Relaxed structures: F-43m ScPtSb(110) on F-43m InAs(110)

3 cells of ScPtSb(110) on 3 of InAs(110), with [1-1-2] along [1-1-2]; the film is strained by −4.0% and −4.0% in the plane and +3.4% along its normal. The learned potential PET-MAD placed the film on the substrate, for up to three pairs of terminations. DFT then relaxed up to 6 Å on each side of the interface, with the rest of the substrate held and the rest of the film rigid, and the same atoms of each slab alone.

The interface (33 As, 33 In, 30 Pt, 30 Sb and 30 Sc atoms), relaxed in r2SCAN+rVV10:
156
Lattice="4.3047 6.0877 0 -8.6093 6.0877 0 0 0 60.48" pbc="T T F"
As -2.147 1.722 7.666
As -6.452 7.81 7.666
As -2.147 7.81 7.666
In 0.003 0.433 8.398
In -4.302 6.521 8.398
In 0.003 6.521 8.398
In -2.143 3.034 9.977
In -6.447 9.122 9.977
In -2.143 9.122 9.977
As -4.296 4.554 10.1
As 0.009 4.554 10.1
As -4.296 10.642 10.1
As -2.148 1.553 12.193
As -6.453 7.641 12.193
As -2.148 7.641 12.193
In 0.003 0.021 12.252
In -4.301 6.109 12.252
In 0.003 6.109 12.252
In -2.152 3.044 14.369
In 2.152 3.044 14.369
As -4.305 4.566 14.369
As 0 4.566 14.369
In -2.152 9.132 14.369
As -4.305 10.653 14.369
In 0 0 16.521
As -2.152 1.522 16.521
In -4.305 6.088 16.521
In 0 6.088 16.521
As -6.457 7.61 16.521
As -2.152 7.61 16.521
In -2.152 3.044 18.674
In 2.152 3.044 18.674
As -4.305 4.566 18.674
As 0 4.566 18.674
In -2.152 9.132 18.674
As -4.305 10.653 18.674
In 0 0 20.826
As -2.152 1.522 20.826
In -4.305 6.088 20.826
In 0 6.088 20.826
As -6.457 7.61 20.826
As -2.152 7.61 20.826
In -2.152 3.044 22.978
In 2.152 3.044 22.978
As -4.305 4.566 22.978
As 0 4.566 22.978
In -2.152 9.132 22.978
As -4.305 10.653 22.978
In -8.552 6.142 25.082
In -4.323 6.112 25.088
In -0.039 6.061 25.147
As 2.144 7.558 25.112
As -2.176 7.61 25.151
As -6.421 7.69 25.155
As -4.32 4.408 27.098
In 2.278 3.239 27.237
In -2.174 2.892 27.324
As -0.039 4.491 27.278
In -2.256 9.117 27.325
As -4.215 10.863 27.304
In 0.29 0.461 29.281
In -4.48 5.563 29.377
In -0.111 6.078 29.356
As -2.374 7.469 29.42
As -6.075 7.933 29.393
As -2.151 1.524 29.657
Sc -2.745 3.253 31.732
Sb -0.051 4.118 31.697
Sc -4.219 7.319 31.705
Pt -4.927 4.765 31.849
Sc 2.903 5.214 31.802
Sb -1.368 8.354 31.814
Pt -6.406 8.764 31.798
Sb -7.215 6.15 31.943
Pt 0.729 6.731 31.899
Sc 0.741 2.191 34.093
Pt -1.43 3.706 34.113
Sb -3.614 5.216 34.105
Sc -0.675 6.23 34.087
Sb 2.127 7.255 34.128
Pt -2.857 7.765 34.057
Sb -5.07 9.244 34.084
Sc -2.133 10.306 34.131
Pt -4.352 11.79 34.16
Sc -2.84 3.207 36.412
Sb -0.039 4.187 36.415
Pt -5.014 4.721 36.414
Sc 2.88 5.218 36.435
Sb -7.223 6.215 36.423
Pt 0.713 6.746 36.411
Sc -4.267 7.262 36.393
Sb -1.478 8.251 36.403
Pt -6.453 8.761 36.402
Sc 0.745 2.186 38.719
Pt -1.43 3.698 38.719
Sb -3.632 5.202 38.718
Sc -0.69 6.245 38.719
Sb 2.108 7.231 38.718
Pt -2.865 7.757 38.719
Sb -5.066 9.26 38.718
Sc -2.125 10.303 38.719
Pt -4.3 11.815 38.719
Sc -2.842 3.201 41.037
Sb -0.044 4.187 41.035
Pt -5.017 4.713 41.036
Sc 2.897 5.23 41.037
Sb -7.219 6.217 41.035
Pt 0.722 6.742 41.036
Sc -4.277 7.259 41.037
Sb -1.479 8.246 41.035
Pt -6.452 8.771 41.036
Sc 0.745 2.186 43.354
Pt -1.43 3.698 43.354
Sb -3.632 5.202 43.352
Sc -0.69 6.245 43.354
Sb 2.108 7.231 43.352
Pt -2.865 7.757 43.354
Sb -5.066 9.26 43.352
Sc -2.125 10.303 43.354
Pt -4.3 11.815 43.354
Sc -2.842 3.201 45.671
Sb -0.044 4.187 45.669
Pt -5.017 4.713 45.671
Sc 2.897 5.23 45.671
Sb -7.219 6.217 45.669
Pt 0.722 6.742 45.671
Sc -4.277 7.259 45.671
Sb -1.479 8.246 45.669
Pt -6.452 8.771 45.671
Sc 0.745 2.186 47.988
Pt -1.43 3.698 47.988
Sb -3.632 5.202 47.986
Sc -0.69 6.245 47.988
Sb 2.108 7.231 47.986
Pt -2.865 7.757 47.988
Sb -5.066 9.26 47.986
Sc -2.125 10.303 47.988
Pt -4.3 11.815 47.988
Sc -2.851 3.197 50.303
Sb -0.026 4.194 50.288
Pt -5.024 4.711 50.301
Sc 2.889 5.227 50.303
Sb -7.201 6.223 50.288
Pt 0.716 6.74 50.301
Sc -4.285 7.256 50.303
Sb -1.461 8.252 50.288
Pt -6.459 8.769 50.301
Pt -1.527 3.664 52.443
Pt -2.962 7.723 52.443
Pt -4.397 11.781 52.443
Sc 0.676 2.163 52.543
Sc -0.759 6.221 52.543
Sc -2.193 10.28 52.543
Sb -3.737 5.164 52.824
Sb 2.003 7.194 52.824
Sb -5.171 9.223 52.824

The strained slab of F-43m ScPtSb(110) alone (30 Pt, 30 Sb and 30 Sc atoms), relaxed in r2SCAN+rVV10:
90
Lattice="4.3047 6.0877 0 -8.6093 6.0877 0 0 0 34.56" pbc="T T F"
Sb -0.171 4.135 6.641
Sb -7.346 6.165 6.641
Sb -1.606 8.194 6.641
Sc -2.923 3.165 6.95
Sc 2.817 5.194 6.95
Sc -4.358 7.224 6.95
Pt -5.102 4.676 7.061
Pt 0.638 6.705 7.061
Pt -6.537 8.734 7.061
Sc 0.75 2.184 9.171
Pt -1.447 3.691 9.195
Sb -3.599 5.212 9.189
Sc -0.685 6.242 9.171
Sb 2.14 7.241 9.189
Pt -2.882 7.75 9.195
Sb -5.034 9.27 9.189
Sc -2.12 10.3 9.171
Pt -4.317 11.808 9.195
Sc -2.826 3.201 11.492
Sb -0.028 4.19 11.487
Pt -5 4.716 11.492
Sc 2.913 5.231 11.492
Sb -7.202 6.22 11.487
Pt 0.739 6.745 11.492
Sc -4.261 7.26 11.492
Sb -1.463 8.249 11.487
Pt -6.435 8.774 11.492
Sc 0.763 2.189 13.799
Pt -1.412 3.702 13.799
Sb -3.614 5.205 13.797
Sc -0.672 6.248 13.799
Sb 2.126 7.234 13.797
Pt -2.847 7.76 13.799
Sb -5.048 9.264 13.797
Sc -2.107 10.306 13.799
Pt -4.282 11.819 13.799
Sc -2.824 3.204 16.116
Sb -0.026 4.191 16.115
Pt -4.999 4.716 16.116
Sc 2.915 5.233 16.116
Sb -7.201 6.22 16.115
Pt 0.74 6.746 16.116
Sc -4.259 7.262 16.116
Sb -1.461 8.249 16.115
Pt -6.434 8.775 16.116
Sc 0.763 2.189 18.434
Pt -1.412 3.702 18.434
Sb -3.614 5.205 18.432
Sc -0.672 6.248 18.434
Sb 2.126 7.234 18.432
Pt -2.847 7.76 18.434
Sb -5.048 9.264 18.432
Sc -2.107 10.306 18.434
Pt -4.282 11.819 18.434
Sb -0.026 4.191 20.749
Sb -7.201 6.22 20.749
Sb -1.461 8.249 20.749
Sc -2.824 3.204 20.751
Pt -4.999 4.716 20.751
Sc 2.915 5.233 20.751
Pt 0.74 6.746 20.751
Sc -4.259 7.262 20.751
Pt -6.434 8.775 20.751
Sc 0.763 2.189 23.068
Pt -1.412 3.702 23.068
Sb -3.614 5.205 23.066
Sc -0.672 6.248 23.068
Sb 2.126 7.234 23.066
Pt -2.847 7.76 23.068
Sb -5.048 9.264 23.066
Sc -2.107 10.306 23.068
Pt -4.282 11.819 23.068
Sc -2.833 3.201 25.383
Sb -0.009 4.197 25.368
Pt -5.006 4.714 25.381
Sc 2.907 5.23 25.383
Sb -7.183 6.226 25.368
Pt 0.734 6.744 25.381
Sc -4.268 7.259 25.383
Sb -1.443 8.256 25.368
Pt -6.441 8.773 25.381
Pt -1.509 3.668 27.523
Pt -2.944 7.726 27.523
Pt -4.379 11.785 27.523
Sc 0.694 2.166 27.623
Sc -0.741 6.225 27.623
Sc -2.175 10.283 27.623
Sb -3.719 5.168 27.904
Sb 2.021 7.197 27.904
Sb -5.153 9.226 27.904
